Relaxed surfaces of Sc2Ta2C3 (R-3m)

Miller indices refer to the conventional cell with roughly a = 3.2 Å, c = 30.4 Å. A slab's termination, or an adsorbate's site, needn't be the most stable one. Unless it was free, the lattice is the bulk crystal's, which may come from another functional.

A (0001) slab (3 C, 2 Sc and 2 Ta atoms), relaxed in r2SCAN:
7
Lattice="3.2192 0 0 -1.6096 2.7879 0 0 0 22.4203" pbc="T T F"
Sc 0 0 7.475
C 0 1.859 8.67
Ta 1.61 0.929 9.992
C 0 0 11.21
Ta 0 1.859 12.428
C 1.61 0.929 13.75
Sc 0 0 14.945

A (1 0 -1 10) slab (15 C, 10 Sc and 10 Ta atoms), relaxed in r2SCAN:
35
Lattice="3.2192 0 0 0 14.0688 0 0 0 24.0538" pbc="T T F"
Sc 0 2.66 7.407
C 1.61 1.203 7.568
C 1.61 12.236 7.866
Ta 0 13.735 7.944
Sc 0 7.702 8.091
C 1.61 9.184 8.082
Ta 0 10.76 8.184
Sc 1.61 4.645 9.475
C 0 3.098 9.598
Ta 1.61 1.54 9.863
C 0 14.048 9.983
Ta 1.61 12.507 10.2
C 0 10.924 10.265
Sc 1.61 9.346 10.392
Sc 0 6.536 11.545
C 1.61 4.977 11.653
Ta 0 3.401 11.878
C 1.61 1.842 12.027
Ta 0 0.282 12.175
C 1.61 12.775 12.401
Sc 0 11.216 12.508
Sc 1.61 8.406 13.662
C 0 6.828 13.788
Ta 1.61 5.245 13.854
C 0 3.704 14.071
Ta 1.61 2.144 14.19
C 0 0.585 14.456
Sc 1.61 13.107 14.579
Ta 0 6.992 15.869
C 1.61 8.567 15.972
Sc 0 10.05 15.963
Ta 0 4.016 16.109
C 1.61 5.515 16.188
C 1.61 2.48 16.485
Sc 0 1.023 16.647

A (2 0 -2 17) slab (30 C, 20 Sc and 20 Ta atoms), relaxed in r2SCAN:
70
Lattice="3.2192 0 0 -1.6096 26.3791 0 0 0 25.0006" pbc="T T F"
Sc 1.61 16.363 7.788
C 0 17.832 7.908
Sc 1.61 25.445 7.921
Sc 1.61 3.339 7.995
C 0 10.953 8.05
Sc 1.61 12.435 7.994
C 0 20.906 7.968
C 0 23.969 7.96
C 0 4.813 8.067
C 0 7.889 8.078
Ta 1.61 19.411 8.15
Ta 1.61 22.4 8.193
Ta 1.61 6.392 8.277
Ta 1.61 9.386 8.288
Sc 1.61 0.833 10.163
C 1.61 12.669 10.233
Sc 0 14.225 10.235
Sc 0 17.788 10.21
C 1.61 19.367 10.238
C 1.61 25.659 10.152
C 1.61 9.526 10.344
Ta 0 20.962 10.318
C 1.61 22.519 10.252
Ta 0 24.083 10.27
Sc 0 4.8 10.366
C 1.61 6.377 10.364
Ta 0 7.97 10.424
Ta 0 11.092 10.353
C 1.61 0.97 12.36
Sc 0 2.526 12.404
Ta 1.61 25.752 12.447
C 0 11.208 12.543
Ta 1.61 12.774 12.535
C 0 14.371 12.452
Sc 1.61 15.929 12.526
Sc 1.61 19.466 12.474
C 0 21.024 12.549
Ta 1.61 22.62 12.466
C 0 24.187 12.458
Sc 1.61 6.489 12.597
C 0 8.046 12.641
Ta 1.61 9.642 12.553
Ta 1.61 1.045 14.577
C 0 2.638 14.637
Sc 1.61 4.215 14.635
Ta 0 24.303 14.647
Ta 0 11.312 14.731
C 1.61 12.876 14.749
Ta 0 14.433 14.683
C 1.61 25.869 14.657
Sc 0 8.183 14.837
C 1.61 9.736 14.849
C 1.61 16.027 14.763
Sc 0 17.606 14.791
Sc 0 21.169 14.765
C 1.61 22.726 14.767
Ta 0 2.624 16.724
Ta 1.61 26.008 16.713
Ta 1.61 12.995 16.808
C 1.61 1.126 16.922
C 1.61 4.202 16.934
Ta 1.61 15.984 16.85
Sc 0 5.676 17.005
C 0 11.426 17.04
C 0 14.488 17.033
Sc 1.61 22.96 17.007
C 0 24.441 16.951
Sc 1.61 9.95 17.08
C 0 17.563 17.093
Sc 1.61 19.032 17.213
